Relaxed structures: amorphous Zr38Ge35Hf27 oxide

A learned potential made each cell by melting and quenching, and DFT then relaxed it at 0 K.

A cell of the glass, with its volume free (Ge12Hf9O68Zr13), relaxed in r2SCAN+rVV10:
102
Lattice="10.7267 0 0 0 10.7267 0 0 0 10.7267" pbc="T T T"
O 1.917 7.935 0.009
O 6.889 0.347 0.06
O 0.173 9.68 0.146
Hf 8.451 6.726 0.33
Ge 0.827 0.533 0.36
O 6.559 5.773 0.602
O 4.01 6.465 0.625
O 7.217 8.42 0.748
O 10.206 1.441 1.062
O 10.071 5.774 1.135
O 4.592 3.341 1.237
Zr 0.415 4.039 1.221
Zr 5.33 7.717 1.26
O 2.139 10.676 1.423
Zr 5.891 1.395 1.48
O 1.907 2.554 1.536
Ge 2.119 8.888 1.511
O 7.932 1.825 1.847
O 9.062 7.754 2.025
O 3.744 8.638 2.282
O 6.144 10.212 2.549
O 1.397 5.451 2.648
O 4.214 1.054 2.79
O 9.967 3.359 2.825
O 0.998 8.461 2.804
Ge 9.446 1.51 2.852
Ge 4.685 3.778 2.927
Hf 7.856 9.1 2.961
O 9.27 10.464 2.957
Zr 10.458 6.746 3.056
O 6.441 7.481 3.162
O 6.037 2.734 3.346
Hf 2.337 1.641 3.397
O 0.399 1.103 3.649
O 4.948 5.37 3.591
O 3.135 3.546 3.751
O 8.822 5.557 3.784
Zr 4.482 10.033 3.844
O 2.548 10.414 3.981
Zr 2.554 5.548 4.32
Ge 9.205 3.875 4.447
O 9.646 8.289 4.368
Hf 0.448 9.88 4.374
O 8.669 2.109 4.481
Hf 6.827 6.002 4.496
O 0.826 6.519 4.925
O 7.376 9.469 4.981
O 3.414 7.179 5.117
O 5.383 0.485 5.3
Hf 6.611 2.269 5.27
O 0.033 4.036 5.349
O 7.549 4.168 5.311
O 2.192 1.916 5.633
O 9.732 10.305 5.804
O 7.779 7.103 5.91
Ge 8.833 8.659 5.98
O 1.556 9.739 6.04
O 5.164 3.199 6.166
O 5.047 8.898 6.198
O 2.408 4.674 6.253
O 5.619 5.975 6.268
Ge 1.207 3.197 6.49
Ge 4.42 7.3 6.53
Ge 6.406 10.173 6.487
O 7.386 1.033 6.663
Zr 0.322 6.1 6.837
O 0.259 1.807 7.139
O 10.051 7.852 7.133
O 9.239 5.214 7.21
Hf 1.85 0.421 7.304
O 7.884 9.407 7.419
Zr 9.291 0.723 7.468
Zr 4.253 4.222 7.502
Zr 7.408 6.109 7.746
O 0.607 4.221 7.98
O 3.81 6.483 7.999
O 3.066 2.74 8.201
O 0.264 10.272 8.212
O 5.836 10.435 8.321
O 8.717 2.601 8.406
O 6.233 4.577 8.433
O 3.062 10.123 8.532
O 1.2 6.843 8.565
Ge 9.627 4.103 8.702
O 6.731 7.469 8.929
Hf 0.239 8.569 9.184
O 8.824 0.171 9.366
O 8.531 5.362 9.488
Ge 4.466 10.447 9.468
Zr 7.308 9.393 9.599
O 4.231 4.446 9.705
O 9.145 8.076 9.745
O 1.527 1.455 9.788
Hf 2.78 6.239 9.859
Ge 5.98 4.483 10.241
Zr 3.003 2.783 10.38
O 9.986 3.455 10.367
O 4.972 9.083 10.44
O 4.371 1.164 10.5
Zr 8.467 1.814 10.493
O 1.842 4.606 10.528
O 6.719 2.953 10.617

A cell of the glass, with its volume free (Ge12Hf9O68Zr13), relaxed in r2SCAN+rVV10:
102
Lattice="10.8533 0 0 0 10.8533 0 0 0 10.8533" pbc="T T T"
O 0.765 3.72 0.039
O 4.337 1.328 0.147
O 9.211 2.235 0.23
Zr 6.819 4.841 0.323
O 6.091 3.002 0.446
Zr 1.027 7.012 0.423
O 0.786 9.026 0.516
O 2.498 5.55 0.563
O 1.141 0.987 0.742
O 5.006 5.868 0.659
O 9.71 6.93 0.741
O 9.339 10.634 1.018
Ge 1.401 2.647 1.309
Ge 0.216 10.439 1.372
Hf 4.806 7.925 1.528
O 5.054 9.887 1.478
O 3.04 3.234 1.692
Zr 7.327 9.887 1.912
Hf 4.84 1.937 2.011
O 2.87 7.489 2.011
O 7.755 5.307 2.19
Zr 3.579 5.224 2.286
O 0.61 6.442 2.38
O 6.602 8.032 2.432
O 6.577 0.916 2.486
O 9.028 8.716 2.523
O 0.38 2.942 2.693
O 5.358 4.012 2.662
O 3.347 0.978 2.936
Zr 9.513 6.729 2.862
O 0.412 10.437 3.12
O 4.813 6.632 3.33
Ge 6.914 4.377 3.476
O 7.886 2.963 3.807
Hf 1.802 7.434 3.913
O 2.42 5.273 3.975
O 9.158 0.835 4.095
O 7.348 9.845 4.135
Zr 2.154 0.231 4.225
Zr 9.978 2.699 4.171
O 10.78 7.927 4.268
O 2.556 9.197 4.289
Zr 9.514 9.562 4.332
O 5.386 2.238 4.427
O 9.488 5.088 4.368
Zr 7.101 1 4.491
Zr 6.223 7.565 4.494
O 8.337 7.388 4.648
O 6.782 5.381 4.922
O 0.828 1.56 5.18
O 4.978 8.677 5.487
O 2.881 3.185 5.721
Ge 2.717 5.114 5.75
O 3.596 0.631 5.843
Ge 4.383 2.238 5.841
Ge 8.642 5.944 5.793
O 2.056 6.85 5.908
O 4.406 5.338 6.001
O 5.98 0.177 6.23
O 10.072 3.132 6.157
O 9.497 9.741 6.301
O 7.89 1.729 6.389
Ge 4.43 9.897 6.622
O 9.956 6.432 6.838
Zr 1.119 2.645 6.917
O 7.059 6.897 6.866
O 8.013 4.531 7.04
O 1.552 4.721 7.105
O 5.3 2.926 7.19
Zr 5.931 5.079 7.2
O 2.792 9.588 7.213
Ge 8.775 2.98 7.405
Ge 6.901 0.787 7.637
Hf 0.868 6.722 7.644
O 0.402 8.675 7.993
Ge 9.568 9.399 7.991
O 1.739 1.288 8.138
O 5.256 9.388 8.171
O 7.863 10.3 8.32
O 5.032 6.523 8.358
O 10.266 3.075 8.508
Hf 6.484 7.892 8.669
Hf 1.652 10.227 8.675
O 5.49 0.872 8.762
O 7.817 2.067 8.751
O 8.715 8.082 8.894
O 10.273 10.68 9.096
O 6.108 4.421 9.218
O 3.458 3.913 9.266
O 2.255 6.97 9.251
Zr 5.011 2.702 9.521
O 10.784 6.255 9.476
Hf 3.732 5.777 9.784
Ge 9.103 6.597 9.972
O 2.98 9.983 10.017
Hf 8.664 0.579 10.126
Ge 10.038 3.472 10.229
O 8.807 4.741 10.249
O 7.307 6.649 10.161
Hf 4.883 10.297 10.239
O 5.252 8.22 10.402
O 7.033 10.488 10.786

A cell of the glass, with its volume free (Ge12Hf9O68Zr13), relaxed in r2SCAN+rVV10:
102
Lattice="10.9184 0 0 0 10.9184 0 0 0 10.9184" pbc="T T T"
O 8.125 3.95 0.098
Zr 10.585 6.425 0.235
Hf 3.748 2.635 0.256
O 0.698 4.702 0.284
Zr 7.707 9.182 0.484
O 3.954 4.61 0.6
O 1.247 7.96 0.563
O 10.345 1.989 0.657
O 4.391 7.826 0.931
Zr 4.399 9.817 1.027
O 8.978 10.735 0.969
O 3.696 0.841 1.233
Ge 0.505 3.279 1.19
O 5.646 2.587 1.268
Ge 7.071 3.669 1.391
O 2.1 2.651 1.603
Zr 4.528 5.921 1.884
O 9.537 6.044 1.878
O 6.622 5.317 1.956
O 7.172 8.144 2.128
Ge 1.92 8.17 2.162
O 2.759 9.686 2.444
O 0.508 0.43 2.532
Zr 9.596 1.185 2.549
O 7.769 2.537 2.578
O 5.78 10.37 2.555
O 10.589 3.369 2.741
Zr 2.377 0.864 2.807
O 2.863 6.864 2.877
Hf 6.091 1.341 3.1
Hf 8.091 6.392 3.114
O 0.524 7.792 3.165
O 4.456 4.722 3.505
O 8.037 0.155 3.551
O 4.192 1.791 3.675
O 8.886 8.148 3.861
Hf 6.975 9.219 4.003
O 1.726 4.652 4.249
O 1.775 2.101 4.419
Ge 0.425 3.27 4.372
O 8.341 4.929 4.446
O 9.927 1.901 4.519
O 6.399 7.212 4.461
Ge 10.505 8.509 4.547
Zr 3.461 3.501 4.64
Zr 1.886 6.775 4.885
O 10.351 10.249 4.91
O 6.416 1.303 5.097
O 5.367 9.719 5.205
O 1.423 8.816 5.307
O 3.762 6.694 5.492
O 10.595 6.933 5.495
Zr 8.536 0.849 5.608
O 10.72 4.016 5.815
Ge 8.941 4.115 5.841
O 7.968 9.61 5.761
Ge 5.453 6.75 5.872
Ge 5.51 0.151 6.297
O 5.918 5.071 6.337
O 8.331 2.666 6.58
O 3.274 3.885 6.571
Hf 0.666 10.337 6.609
O 4.113 1.146 6.709
O 1.659 6.298 6.919
O 9.756 0.244 7.265
O 7.068 0.341 7.31
O 1.456 1.329 7.376
O 9.012 5.005 7.351
O 5.661 7.633 7.363
Zr 10.494 6.498 7.548
O 10.614 8.773 7.453
Hf 8.651 9.45 7.604
Ge 2.688 5.094 7.69
O 2.245 9.806 7.777
O 8.539 7.463 7.947
Ge 5.678 4.571 8.007
O 5.007 10.256 8.148
Hf 3.231 0.553 8.444
O 6.41 3.03 8.399
O 1.221 4.357 8.395
Ge 1.008 2.625 8.508
O 4.132 5.028 8.73
O 10.273 2.462 9.006
Zr 8.395 3.65 9.022
O 3.142 7.465 8.976
Zr 4.831 8.375 9.025
O 6.909 5.341 9.062
Zr 6.439 0.779 9.215
O 0.441 7.103 9.267
Ge 7.955 6.759 9.472
Hf 1.612 8.744 9.458
O 8.266 10.147 9.45
O 9.378 5.567 9.625
O 4.637 1.56 9.674
O 2.25 2.127 9.693
O 8.046 1.734 9.801
O 0.409 10.399 9.75
O 6.6 7.802 10.016
Hf 9.777 0.619 10.105
O 3.339 9.857 10.121
O 8.972 7.758 10.718
O 6.027 10.26 10.744

A cell of the glass, with its volume free (Ge11Hf9O64Zr12), relaxed in r2SCAN+rVV10:
96
Lattice="10.7437 0 0 0 10.7437 0 0 0 10.7437" pbc="T T T"
O 6.832 8.97 0.305
Ge 9.72 10.262 0.385
O 2.875 6.27 0.527
O 0.247 0.661 0.664
O 7.968 3.053 0.795
Ge 2.012 0.584 0.859
O 5.087 1.701 0.933
O 4.498 4.285 0.939
O 0.669 7.644 1.01
O 2.471 9.662 1.001
O 0.081 4.874 1.129
Hf 7.091 7.086 1.237
Zr 5.858 10.475 1.389
O 9.061 6.46 1.528
O 5.157 7.144 1.628
O 9.066 9.508 1.808
Zr 6.1 3.08 1.989
Hf 8.991 4.366 2.016
O 7 5.007 1.982
O 7.049 1.069 2.346
O 2.592 1.221 2.359
Zr 4.05 5.737 2.367
Zr 0.528 6.395 2.518
O 7.333 7.76 3.114
O 5.149 9.944 3.106
O 8.987 2.833 3.326
O 4.072 3.621 3.337
O 2.313 6.15 3.257
Ge 9.416 9.263 3.489
Ge 2.879 2.279 3.685
O 10.073 7.645 3.821
O 10.003 5.151 3.858
O 0.136 10.181 3.903
O 1.318 2.984 3.978
O 6.432 2.894 4.064
O 5.434 5.733 4.131
Hf 7.602 1.17 4.308
O 8.142 9.971 4.398
Ge 6.564 7.106 4.522
O 2.689 9.419 4.639
O 3.817 1.373 4.834
Zr 10.349 3.276 4.846
Zr 4.502 10.126 4.996
Zr 5.159 3.949 5.216
Ge 1.101 9.556 5.224
O 9.255 1.526 5.378
O 5.469 8.103 5.43
Hf 9.916 6.502 5.593
O 7.895 6.628 5.592
O 6.2 0.543 5.782
O 3.335 3.946 6.029
O 0.543 8.034 6.032
O 0.708 5.13 6.117
O 0.366 2.542 6.64
O 9.14 4.591 6.624
Ge 2.355 5.15 6.744
O 3.034 6.701 6.659
O 0.716 10.464 6.697
O 5.87 5.356 6.801
O 5.714 2.858 6.948
O 4.096 9.283 6.988
Hf 9.851 0.968 7.202
Hf 4.779 7.333 7.358
Ge 6.164 1.119 7.539
O 9.564 7.049 7.643
O 7.929 1.53 7.659
Hf 7.904 5.88 7.905
O 9.21 9.833 7.862
Zr 10.665 3.997 7.971
O 6.746 7.575 7.974
Zr 0.239 8.72 8.046
O 4.262 0.875 8.121
Ge 5.465 4.157 8.207
O 6.279 10.104 8.305
O 1.872 4.562 8.414
Ge 4.437 9.873 8.642
O 4.47 5.607 8.832
O 10.022 2.233 8.875
O 7.068 4.258 8.948
Hf 7.748 8.969 9.147
O 1.675 9.55 9.125
O 4.294 3.232 9.21
O 0.957 7.076 9.247
O 4.097 8.176 9.218
O 9.483 4.882 9.347
O 6.226 1.717 9.378
Zr 8.122 2.381 9.661
Ge 4.417 1.568 9.933
O 7.999 6.917 9.943
Zr 3.189 4.698 10.143
O 9.765 8.8 10.052
O 8.397 0.32 10.29
O 2.645 1.736 10.399
Zr 10.043 6.582 10.423
O 4.57 10.501 10.358
Hf 2.305 8.163 10.464

A cell of the glass, with its volume free (Ge12Hf9O68Zr13), relaxed in r2SCAN+rVV10:
102
Lattice="11.0383 0 0 0 11.0383 0 0 0 11.0383" pbc="T T T"
Zr 4.766 4.405 0.044
Hf 2.569 7.822 0.093
Zr 9.529 4.718 0.2
O 2.964 5.881 0.176
Hf 1.579 4.428 0.375
O 8.832 6.74 0.435
Hf 9.445 0.982 0.55
Ge 7.114 7.145 0.705
O 0.63 8.374 0.701
Hf 5.984 1.411 0.799
O 1.625 2.297 0.761
O 10.016 2.809 0.971
O 4.35 8.244 0.979
O 3.956 1.097 1.102
O 6.109 5.785 1.179
O 6.157 3.319 1.293
O 10.141 10.434 1.316
O 7.124 8.568 1.725
Zr 4.01 10.035 1.664
O 3.319 4.172 1.907
O 8.54 4.452 1.971
O 1.941 10.794 1.964
O 0.154 4.721 2.217
Ge 1.727 1.446 2.266
O 5.857 0.158 2.433
O 8.347 1.516 2.4
O 2.345 8.398 2.458
Zr 0.415 9.492 2.455
Hf 6.757 4.473 2.897
O 0.165 1.492 3.045
Zr 9.823 3.212 3.193
Ge 0.125 6.118 3.348
O 10.621 7.789 3.348
Ge 3.614 3.571 3.507
O 7.385 6.352 3.477
O 2.87 1.929 3.579
O 5.268 2.931 3.647
Hf 7.415 8.327 3.73
O 3.871 10.243 3.693
Ge 8.255 0.602 3.908
O 1.777 6.107 3.856
Ge 2.802 7.579 3.934
O 8.707 9.932 3.883
O 4.395 6.799 3.976
Zr 4.848 0.786 4.126
O 8.104 3.81 4.287
O 0.285 10.282 4.472
O 10.158 5.346 4.598
O 9.392 1.558 4.824
O 0.453 3.186 4.758
O 6.829 0.631 4.945
O 3.382 4.368 5.063
O 6.087 5.054 5.177
O 8.695 7.584 5.204
O 6.228 8.888 5.191
Hf 0.304 1.174 5.374
Zr 8.076 5.643 5.389
Ge 4.502 5.723 5.394
O 2.49 8.259 5.473
Hf 10.098 9.066 5.604
O 2.156 1.003 6.137
O 4.73 0.22 6.172
Zr 0.181 4.451 6.285
Zr 6.558 10.253 6.557
O 0.167 8.064 6.788
O 8.529 9.61 6.821
O 9.237 4.674 6.915
O 4.208 6.55 6.918
O 10.569 10.936 6.916
O 1.518 5.63 7.036
Ge 3.222 0.125 7.118
O 0.018 2.598 7.198
Hf 1.99 7.559 7.322
O 7.206 6.196 7.422
O 2.915 9.547 7.768
Ge 9.325 10.749 8.171
O 7.557 0.178 8.326
O 5.717 9.305 8.253
Ge 8.514 5.423 8.359
Zr 5.517 6.968 8.493
O 4.047 0.493 8.682
O 9.655 6.621 8.784
Ge 0.194 2.233 8.913
O 1.621 1.289 9.05
O 1.3 7.756 9.311
Ge 4.037 9.742 9.333
O 9.916 1.091 9.437
O 3.9 7.893 9.395
O 5.386 5.363 9.5
O 9.298 9.517 9.527
O 8.234 4.378 9.712
O 0.138 3.709 9.861
Zr 7.102 9.865 9.861
O 6.79 7.791 10.087
O 2.972 3.645 10.159
Zr 10.523 7.753 10.161
Zr 3.184 1.641 10.301
O 5.115 2.424 10.287
O 2.846 9.979 10.675
O 5.35 10.405 10.658
O 7.62 0.49 11.019
O 0.18 5.875 11.002

A cell of the glass, with its volume free (Ge12Hf9O68Zr13), relaxed in r2SCAN+rVV10:
102
Lattice="11.0271 0 0 0 11.0271 0 0 0 11.0271" pbc="T T T"
O 2.799 3.319 0.011
O 0.239 3.447 0.119
O 2.024 9.378 0.114
O 5.126 9.514 0.128
O 1.826 1.043 0.397
Zr 3.392 10.687 0.443
O 10.52 10.655 0.642
O 3.468 6.921 0.809
O 6.097 1.266 1.011
Zr 10.48 5.112 1.024
O 0.907 6.469 1.068
O 5.304 4.005 1.345
O 7.834 10.1 1.278
Hf 1.616 2.745 1.73
O 9.724 8.201 1.814
Ge 9.485 9.965 1.802
O 5.903 7.661 1.868
Hf 6.043 9.673 2.032
O 2.643 4.377 2.304
O 4.064 10.406 2.274
O 9.031 5.689 2.499
Hf 2.464 6.362 2.503
Ge 6.828 1.764 2.564
O 8.201 2.893 2.576
O 0.031 3.94 2.551
O 3.343 2.01 2.693
Hf 4.49 3.888 3.162
Ge 9.33 7.352 3.285
O 6.851 0.198 3.402
O 9.942 10.636 3.372
Ge 8.179 4.405 3.528
O 4.215 5.902 3.566
O 2.409 8.029 3.671
O 5.783 2.428 3.804
O 6.569 5.002 3.776
O 1.12 2.204 3.866
Hf 5.927 7.013 3.881
O 5.38 8.991 3.925
O 1.829 10.874 3.907
O 7.808 7.643 3.995
Zr 3.508 9.669 4.146
O 1.379 5.676 4.325
O 10.644 7.591 4.345
Ge 2.777 1.469 4.4
Zr 0.268 3.933 4.658
O 9.375 4.446 4.792
Zr 11.016 0.141 4.924
O 4.238 0.463 4.931
O 3.372 3.192 4.972
Zr 6.355 0.792 5.397
Zr 1.291 7.494 5.412
O 8.463 0.451 5.768
O 10.493 2.118 5.775
O 7.414 2.858 5.865
O 5.686 7.289 5.986
O 2.686 9.126 6.09
O 0.118 9.587 6.148
O 1.995 0.973 6.167
O 6.26 10.107 6.308
Ge 8.894 1.983 6.458
O 1.072 4.3 6.631
Hf 3.111 4.193 6.657
O 2.954 6.257 6.668
O 8.354 8.258 6.772
Ge 6.678 8.527 6.874
O 0.12 6.837 6.96
O 5.062 4.655 7.062
Ge 2.589 10.598 7.113
O 5.538 1.708 7.271
Hf 6.646 3.529 7.659
Zr 4.624 6.639 7.806
Zr 10.018 8.571 7.783
O 4.208 10.327 7.783
Ge 0.342 5.385 7.917
O 8.445 2.313 8.137
O 10.082 4.321 8.266
O 7.431 5.19 8.325
O 3.117 3.222 8.374
O 6.023 8.02 8.446
Ge 5.098 0.56 8.546
O 1.943 0.029 8.703
O 9.756 10.24 8.776
O 9.52 7.074 9.157
O 0.689 8.585 9.153
O 0.145 1.59 9.274
O 1.363 5.718 9.281
O 3.602 7.691 9.284
O 6.588 0.119 9.376
Hf 2.085 2.041 9.59
Ge 8.223 6.051 9.628
O 6.258 2.856 9.663
Zr 9.778 2.944 9.716
O 4.867 5.571 9.664
O 4.066 1.14 9.915
Hf 0.303 10.47 9.91
Zr 1.909 7.416 10.312
Ge 7.011 1.392 10.494
Zr 4.644 3.841 10.566
O 8.998 4.778 10.683
O 7.109 6.772 10.732
Zr 5.258 7.473 10.823
O 8.604 1.793 10.897
